Relaxed structures from a DFT study of the etch step (*Si)3Si• + CCl4(g) → (*Si)3SiCl + CCl3(g) (the dangling bond taking Cl from CCl4) on Si(111), with one H on each top Si atom

They can include metastable forms, forms that only their symmetry keeps from distorting, and reference structures, such as a clean host or a free molecule. Many lattices were held, and may come from another functional. Learned potentials proposed many of the starting structures, and made any amorphous part.

A slab (1 C, 4 Cl, 17 H and 54 Si atoms, net moment 1 μB), relaxed in r2SCAN+rVV10 with the first 27 atoms held:
76
Lattice="11.531 0 0 -5.7655 9.9861 0 0 0 27.5" pbc="T T F"
H 1.922 1.11 6
H 5.765 1.11 6
H 9.609 1.11 6
H 0 4.438 6
H 3.844 4.438 6
H 7.687 4.438 6
H -1.922 7.767 6
H 1.922 7.767 6
H 5.766 7.767 6
Si 1.922 1.11 7.496
Si 5.765 1.11 7.496
Si 9.609 1.11 7.496
Si 0 4.438 7.496
Si 3.844 4.438 7.496
Si 7.687 4.438 7.496
Si -1.922 7.767 7.496
Si 1.922 7.767 7.496
Si 5.766 7.767 7.496
Si 0 0 8.28
Si 3.844 0 8.28
Si 7.687 0 8.28
Si -1.922 3.329 8.28
Si 1.922 3.329 8.28
Si 5.766 3.329 8.28
Si -3.844 6.657 8.28
Si 0 6.657 8.28
Si 3.844 6.657 8.28
Si -1.922 3.329 10.628
Si 1.923 3.327 10.626
Si 5.766 3.328 10.626
Si -3.842 6.657 10.627
Si -0.001 6.657 10.628
Si 3.844 6.662 10.63
Si -1.922 9.982 10.626
Si 1.924 9.985 10.63
Si 5.764 9.985 10.629
Si 0.002 2.219 11.41
Si 3.845 2.216 11.406
Si 7.687 2.219 11.412
Si -1.921 5.546 11.416
Si 1.924 5.546 11.406
Si 5.766 5.547 11.407
Si -3.844 8.876 11.414
Si 0.001 8.877 11.413
Si 3.845 8.878 11.431
Si 0.005 2.221 13.758
Si 3.846 2.202 13.755
Si 7.686 2.221 13.76
Si -1.921 5.547 13.767
Si 1.917 5.55 13.756
Si 5.775 5.551 13.757
Si -3.843 8.874 13.764
Si 0.001 8.875 13.762
Si 3.845 8.878 13.791
Si 1.92 1.107 14.527
Si 5.772 1.106 14.529
Si 9.612 1.123 14.523
Si 0.003 4.436 14.528
Si 3.847 4.43 14.481
Si 7.69 4.436 14.53
Si -1.919 7.766 14.526
Si 1.918 7.763 14.532
Si 5.771 7.764 14.537
H 1.921 1.107 16.022
H 5.769 1.104 16.024
H 9.614 1.173 16.015
H 0.005 4.437 16.023
H 7.687 4.438 16.024
H 1.884 7.743 16.024
H 5.798 7.746 16.03
H -1.919 7.768 16.021
Cl 3.849 4.411 16.568
Cl 3.743 9.125 18.08
C 3.729 7.451 18.427
Cl 2.253 6.787 18.97
Cl 5.164 6.785 19.068

A slab (1 C, 4 Cl, 17 H and 54 Si atoms, net moment 1 μB), relaxed in r2SCAN+rVV10 with the first 27 atoms held:
76
Lattice="11.531 0 0 -5.7655 9.9861 0 0 0 27.5" pbc="T T F"
H 1.922 1.11 6
H 5.765 1.11 6
H 9.609 1.11 6
H 0 4.438 6
H 3.844 4.438 6
H 7.687 4.438 6
H -1.922 7.767 6
H 1.922 7.767 6
H 5.766 7.767 6
Si 1.922 1.11 7.496
Si 5.765 1.11 7.496
Si 9.609 1.11 7.496
Si 0 4.438 7.496
Si 3.844 4.438 7.496
Si 7.687 4.438 7.496
Si -1.922 7.767 7.496
Si 1.922 7.767 7.496
Si 5.766 7.767 7.496
Si 0 0 8.28
Si 3.844 0 8.28
Si 7.687 0 8.28
Si -1.922 3.329 8.28
Si 1.922 3.329 8.28
Si 5.766 3.329 8.28
Si -3.844 6.657 8.28
Si 0 6.657 8.28
Si 3.844 6.657 8.28
Si 0 0 10.627
Si 7.688 0.001 10.628
Si -1.922 3.328 10.628
Si 1.924 3.328 10.632
Si 5.765 3.331 10.633
Si -3.843 6.66 10.623
Si -0.003 6.656 10.623
Si 3.842 6.655 10.632
Si -1.919 9.984 10.624
Si 0.001 2.219 11.413
Si 3.846 2.213 11.417
Si 7.688 2.22 11.415
Si -1.925 5.548 11.407
Si 1.916 5.549 11.415
Si 5.77 5.552 11.417
Si -3.841 8.878 11.407
Si 0.002 8.874 11.406
Si 3.844 8.875 11.413
Si 0.002 2.218 13.764
Si 3.848 2.213 13.775
Si 7.69 2.22 13.766
Si -1.929 5.55 13.755
Si 1.915 5.55 13.772
Si 5.772 5.554 13.775
Si -3.837 8.883 13.754
Si 0.005 8.87 13.754
Si 3.844 8.877 13.764
Si 3.845 4.439 14.441
Si 1.923 1.11 14.532
Si 5.775 1.098 14.521
Si 9.612 1.109 14.525
Si -0.012 4.438 14.519
Si 7.69 4.437 14.534
Si -1.919 7.767 14.519
Si 1.925 7.768 14.532
Si 5.774 7.779 14.521
H 1.918 1.099 16.027
H 5.796 1.06 16.016
H 9.613 1.108 16.021
H -0.052 4.438 16.014
H 7.702 4.439 16.029
H -1.919 7.767 16.014
H 1.918 7.776 16.027
H 5.795 7.815 16.016
Cl 4.696 2.992 17.783
Cl 2.181 4.418 17.777
Cl 4.674 5.884 17.793
C 3.848 4.429 18.383
Cl 3.839 4.422 20.15

A slab (1 C, 4 Cl, 17 H and 54 Si atoms, net moment 1 μB), relaxed in r2SCAN+rVV10 with the first 27 atoms held:
76
Lattice="11.531 0 0 -5.7655 9.9861 0 0 0 27.5" pbc="T T F"
H 1.922 1.11 6
H 5.765 1.11 6
H 9.609 1.11 6
H 0 4.438 6
H 3.844 4.438 6
H 7.687 4.438 6
H -1.922 7.767 6
H 1.922 7.767 6
H 5.766 7.767 6
Si 1.922 1.11 7.496
Si 5.765 1.11 7.496
Si 9.609 1.11 7.496
Si 0 4.438 7.496
Si 3.844 4.438 7.496
Si 7.687 4.438 7.496
Si -1.922 7.767 7.496
Si 1.922 7.767 7.496
Si 5.766 7.767 7.496
Si 0 0 8.28
Si 3.844 0 8.28
Si 7.687 0 8.28
Si -1.922 3.329 8.28
Si 1.922 3.329 8.28
Si 5.766 3.329 8.28
Si -3.844 6.657 8.28
Si 0 6.657 8.28
Si 3.844 6.657 8.28
Si 0.001 0 10.627
Si 7.688 0.002 10.629
Si 1.923 3.326 10.631
Si 5.767 3.327 10.633
Si 9.608 3.327 10.629
Si -3.84 6.66 10.626
Si 0 6.654 10.621
Si 3.845 6.658 10.631
Si -1.922 9.981 10.625
Si 0 2.218 11.414
Si 3.845 2.213 11.412
Si 7.688 2.218 11.425
Si -1.919 5.547 11.406
Si 1.922 5.547 11.41
Si 5.77 5.549 11.41
Si -3.843 8.876 11.414
Si 0.002 8.87 11.399
Si 3.845 8.877 11.414
Si 0.002 8.868 13.741
Si 0.002 2.218 13.765
Si 3.848 2.203 13.77
Si 7.687 2.218 13.781
Si -1.92 5.548 13.752
Si 1.913 5.553 13.769
Si 5.78 5.556 13.767
Si -3.839 8.877 13.765
Si 3.846 8.877 13.765
Si 3.847 4.438 14.421
Si 1.921 1.108 14.533
Si 5.77 1.087 14.52
Si 9.614 1.108 14.53
Si -0.005 4.435 14.526
Si 7.698 4.442 14.529
Si -1.916 7.765 14.518
Si 1.922 7.773 14.524
Si 5.769 7.773 14.53
H 5.761 1.018 16.008
H 1.924 1.107 16.028
H 9.625 1.103 16.027
H -0.011 4.44 16.021
H 7.721 4.479 16.02
H -1.906 7.766 16.014
H 1.91 7.779 16.019
H 5.77 7.768 16.025
Cl 4.829 3.602 17.304
Cl 7.302 2.372 18.236
C 5.618 2.711 18.661
Cl 4.751 1.194 18.927
Cl 5.557 3.706 20.119
